Relaxed structures: Fm-3m Pd(100) on C2/m Ga4GeO8(20-1)

12 cells of Pd(100) on 4 of Ga4GeO8(20-1), with [02-1] along [1-32]; the film is strained by +4.8% and −2.8% in the plane and −1.2% along its normal. The learned potential PET-MAD placed the film on the substrate, for up to three pairs of terminations. DFT then relaxed up to 6 Å on each side of the interface, with the rest of the substrate held and the rest of the film rigid, and the same atoms of each slab alone.

The interface (Ga48Ge12O96Pd72), relaxed in r2SCAN+rVV10:
228
Lattice="-4.5107 7.7177 0 -7.5178 -7.7177 0 0 0 43.2" pbc="T T F"
O -7.518 -6.616 6.612
O -9.022 1.101 6.612
O -6.015 1.101 6.612
O -3.008 1.101 6.612
Ga -10.525 0.914 7.49
Ga -7.518 0.914 7.49
Ga -4.511 0.914 7.49
Ga -1.504 0.914 7.49
O -10.528 -0.624 8.641
O -7.521 -0.624 8.641
O -4.513 -0.624 8.641
O -1.506 -0.624 8.641
O -6.015 -5.354 8.845
O -7.518 2.363 8.845
O -4.511 2.363 8.845
O -1.504 2.363 8.845
O -9.023 -2.865 8.966
O -6.016 -2.865 8.966
O -3.009 -2.865 8.966
O -4.513 4.852 8.966
Ga -7.52 -4.063 9.066
Ga -4.513 -4.063 9.066
Ga -6.017 3.654 9.066
Ga -3.01 3.654 9.066
Ge -9.024 -1.131 9.703
Ge -6.017 -1.131 9.703
Ge -3.01 -1.131 9.703
Ge -4.513 6.587 9.703
O -7.52 -7.181 10.527
O -9.023 0.536 10.527
O -6.016 0.536 10.527
O -3.009 0.536 10.527
Ga -6.016 -6.055 10.789
Ga -7.52 1.663 10.789
Ga -4.513 1.663 10.789
Ga -1.506 1.663 10.789
O -7.518 -4.606 10.933
O -4.511 -4.606 10.933
O -10.527 -1.682 10.866
O -7.52 -1.682 10.866
O -4.513 -1.682 10.866
O -6.014 3.112 10.933
O -3.007 3.112 10.933
O -6.016 6.036 10.866
Ga -7.518 -3.092 12.042
Ga -4.511 -3.092 12.042
Ga -6.014 4.625 12.042
Ga -3.007 4.625 12.042
O -10.525 1.536 12.731
O -7.518 1.536 12.731
O -4.511 1.536 12.731
O -1.504 1.536 12.731
O -9.021 -3.144 13.063
O -6.014 -3.144 13.063
O -7.518 4.573 13.063
O -4.511 4.573 13.063
Ga -7.518 -6.27 13.756
Ga -9.021 1.447 13.756
Ga -6.014 1.447 13.756
Ga -3.007 1.447 13.756
O -9.021 -0.096 14.767
O -6.014 -0.096 14.767
O -3.007 -0.096 14.767
O -4.511 7.622 14.767
O -7.518 -4.779 14.894
O -9.021 2.938 14.894
O -6.014 2.938 14.894
O -3.007 2.938 14.894
Ga -9.021 -3.408 14.989
Ga -6.014 -3.408 14.989
Ga -7.518 4.31 14.989
Ga -4.511 4.31 14.989
O -10.525 -2.258 15.307
O -7.518 -2.258 15.307
O -4.511 -2.258 15.307
O -6.014 5.459 15.307
Ge -10.525 -0.536 15.931
Ge -7.518 -0.536 15.931
Ge -4.511 -0.536 15.931
Ge -1.504 -0.536 15.931
O -10.525 1.186 16.554
O -7.518 1.186 16.554
O -4.511 1.186 16.554
O -1.504 1.186 16.554
Ga -7.518 -5.382 16.873
Ga -9.021 2.336 16.873
Ga -6.014 2.336 16.873
Ga -3.007 2.336 16.873
O -9.021 -4.011 16.967
O -6.014 -4.011 16.967
O -7.518 3.707 16.967
O -4.511 3.707 16.967
O -9.021 -0.976 17.095
O -6.014 -0.976 17.095
O -3.007 -0.976 17.095
O -4.511 6.741 17.095
Ga -9.021 -2.52 18.105
Ga -6.014 -2.52 18.105
Ga -3.007 -2.52 18.105
Ga -4.511 5.198 18.105
O -7.518 -5.646 18.798
O -9.021 2.072 18.798
O -6.014 2.072 18.798
O -3.007 2.072 18.798
O -7.518 -2.608 19.131
O -4.511 -2.608 19.131
O -6.014 5.11 19.131
O -3.007 5.11 19.131
Ga -6.014 -5.722 19.819
Ga -7.518 1.995 19.813
Ga -4.511 1.994 19.813
Ga -1.503 1.992 19.814
O -9.018 -4.226 20.956
O -6.016 -4.224 20.967
O -10.527 0.553 20.962
O -7.52 0.553 20.953
O -4.511 0.552 20.951
O -1.502 0.552 20.959
O -7.522 3.493 20.956
O -4.511 3.493 20.955
Ga -7.519 -2.795 21.059
Ga -4.512 -2.795 21.058
Ga -6.016 4.924 21.056
Ga -3.007 4.924 21.056
O -9.022 -1.667 21.356
O -6.015 -1.667 21.362
O -3.009 -1.667 21.356
O -4.511 6.049 21.361
Ge -7.518 -7.691 22.12
Ge -9.025 0.032 22.112
Ge -6.017 0.034 22.106
Ge -3.006 0.032 22.107
Ga -9.02 -4.784 22.848
O -6.015 1.754 22.848
O -3.007 1.753 22.848
Ga -7.521 2.935 22.847
Ga -4.511 2.936 22.844
O -7.517 -5.966 22.861
Ga -6.016 -4.775 22.868
O -9.024 1.756 22.854
O -6.022 4.244 23.041
O -3.002 4.242 23.041
O -7.524 -3.465 23.059
O -4.507 -3.461 23.058
O -10.523 -0.471 23.206
O -7.524 -0.454 23.197
O -1.507 -0.468 23.204
O -4.507 -0.45 23.194
Ga -10.515 -2.014 24.271
Ga -7.533 -1.98 24.274
Ga -4.51 -1.975 24.265
Ga -6.02 5.708 24.267
O -6.015 -2.101 25.203
O -3.013 -2.129 25.235
O -4.513 5.532 25.191
O -9.023 -2.131 25.254
Pd -7.828 -6.928 27.032
Pd -5.917 -5.097 27.005
Pd -4.343 0.8 27.045
Pd -6.416 2.608 27.016
Pd -2.396 2.597 27.029
Pd -3.965 -3.281 27.077
Pd -8.037 -3.242 27.084
Pd -10.218 -1.095 27.119
Pd -6.27 -1.043 27.087
Pd -2.282 -1.018 27.086
Pd -8.351 0.803 27.057
Pd -4.46 4.419 27.059
Pd -6.035 -3.135 28.928
Pd -6.529 4.587 28.947
Pd -4.707 6.53 28.927
Pd -7.918 -5.067 28.995
Pd -10.047 -3.139 28.977
Pd -8.21 -1.191 28.979
Pd -4.215 -1.189 28.966
Pd -6.33 0.743 28.996
Pd -2.309 0.748 29.008
Pd -10.347 0.765 29.005
Pd -8.436 2.657 29.007
Pd -4.424 2.67 28.989
Pd -7.817 -6.99 30.894
Pd -5.939 -5.038 30.898
Pd -8.058 -3.125 30.881
Pd -4.053 -3.118 30.874
Pd -10.204 -1.195 30.878
Pd -6.187 -1.202 30.876
Pd -2.176 -1.201 30.871
Pd -8.32 0.734 30.895
Pd -4.313 0.738 30.89
Pd -6.436 2.671 30.894
Pd -2.428 2.669 30.896
Pd -4.56 4.603 30.873
Pd -7.942 -5.052 32.791
Pd -10.072 -3.122 32.791
Pd -6.063 -3.122 32.791
Pd -8.193 -1.193 32.791
Pd -4.183 -1.193 32.791
Pd -10.323 0.737 32.791
Pd -6.313 0.737 32.791
Pd -2.304 0.737 32.791
Pd -8.443 2.666 32.791
Pd -4.434 2.666 32.791
Pd -6.564 4.595 32.791
Pd -4.684 6.525 32.791
Pd -7.818 -6.981 34.694
Pd -5.939 -5.052 34.694
Pd -8.069 -3.122 34.694
Pd -4.059 -3.122 34.694
Pd -10.199 -1.193 34.694
Pd -6.19 -1.193 34.694
Pd -2.18 -1.193 34.694
Pd -8.32 0.737 34.694
Pd -4.31 0.737 34.694
Pd -6.44 2.666 34.694
Pd -2.431 2.666 34.694
Pd -4.561 4.595 34.694
Pd -7.944 -5.052 36.584
Pd -10.074 -3.123 36.584
Pd -6.065 -3.123 36.584
Pd -8.195 -1.193 36.584
Pd -4.185 -1.193 36.584
Pd -10.325 0.736 36.584
Pd -6.316 0.736 36.584
Pd -2.306 0.736 36.584
Pd -8.445 2.665 36.584
Pd -4.436 2.665 36.584
Pd -6.566 4.595 36.584
Pd -4.687 6.524 36.584

The strained slab of Fm-3m Pd(100) alone (Pd72), relaxed in r2SCAN+rVV10:
72
Lattice="-4.5107 7.7177 0 -7.5178 -7.7177 0 0 0 23.04" pbc="T T F"
Pd -7.82 -6.983 6.774
Pd -5.939 -5.055 6.774
Pd -8.066 -3.128 6.774
Pd -4.059 -3.126 6.774
Pd -10.2 -1.194 6.774
Pd -6.19 -1.194 6.774
Pd -2.182 -1.194 6.774
Pd -8.32 0.734 6.773
Pd -4.309 0.735 6.774
Pd -6.44 2.663 6.774
Pd -2.429 2.662 6.774
Pd -4.56 4.592 6.774
Pd -7.944 -5.055 8.668
Pd -10.073 -3.124 8.664
Pd -6.064 -3.125 8.665
Pd -8.195 -1.195 8.664
Pd -4.186 -1.196 8.665
Pd -10.325 0.733 8.666
Pd -6.315 0.734 8.666
Pd -2.306 0.734 8.667
Pd -8.446 2.662 8.666
Pd -4.436 2.664 8.665
Pd -6.567 4.592 8.665
Pd -4.688 6.522 8.665
Pd -7.819 -6.985 10.569
Pd -5.94 -5.056 10.569
Pd -8.069 -3.125 10.569
Pd -4.06 -3.126 10.569
Pd -10.199 -1.197 10.569
Pd -6.19 -1.196 10.569
Pd -2.18 -1.198 10.569
Pd -8.32 0.733 10.569
Pd -4.31 0.733 10.569
Pd -6.44 2.662 10.57
Pd -2.432 2.664 10.569
Pd -4.561 4.592 10.568
Pd -7.944 -5.056 12.473
Pd -10.074 -3.127 12.473
Pd -6.064 -3.127 12.473
Pd -8.194 -1.197 12.473
Pd -4.185 -1.197 12.473
Pd -10.324 0.732 12.473
Pd -6.315 0.732 12.473
Pd -2.305 0.732 12.473
Pd -8.445 2.662 12.473
Pd -4.435 2.662 12.473
Pd -6.565 4.591 12.473
Pd -4.686 6.52 12.473
Pd -7.82 -6.986 14.376
Pd -5.94 -5.056 14.376
Pd -8.07 -3.127 14.376
Pd -4.061 -3.127 14.376
Pd -10.2 -1.197 14.376
Pd -6.191 -1.197 14.376
Pd -2.182 -1.197 14.376
Pd -8.321 0.732 14.376
Pd -4.311 0.732 14.376
Pd -6.441 2.662 14.376
Pd -2.432 2.662 14.376
Pd -4.562 4.591 14.376
Pd -7.946 -5.057 16.267
Pd -10.076 -3.127 16.267
Pd -6.066 -3.127 16.267
Pd -8.196 -1.198 16.267
Pd -4.187 -1.198 16.267
Pd -10.326 0.732 16.267
Pd -6.317 0.732 16.267
Pd -2.307 0.732 16.267
Pd -8.447 2.661 16.267
Pd -4.437 2.661 16.267
Pd -6.567 4.59 16.267
Pd -4.688 6.52 16.267
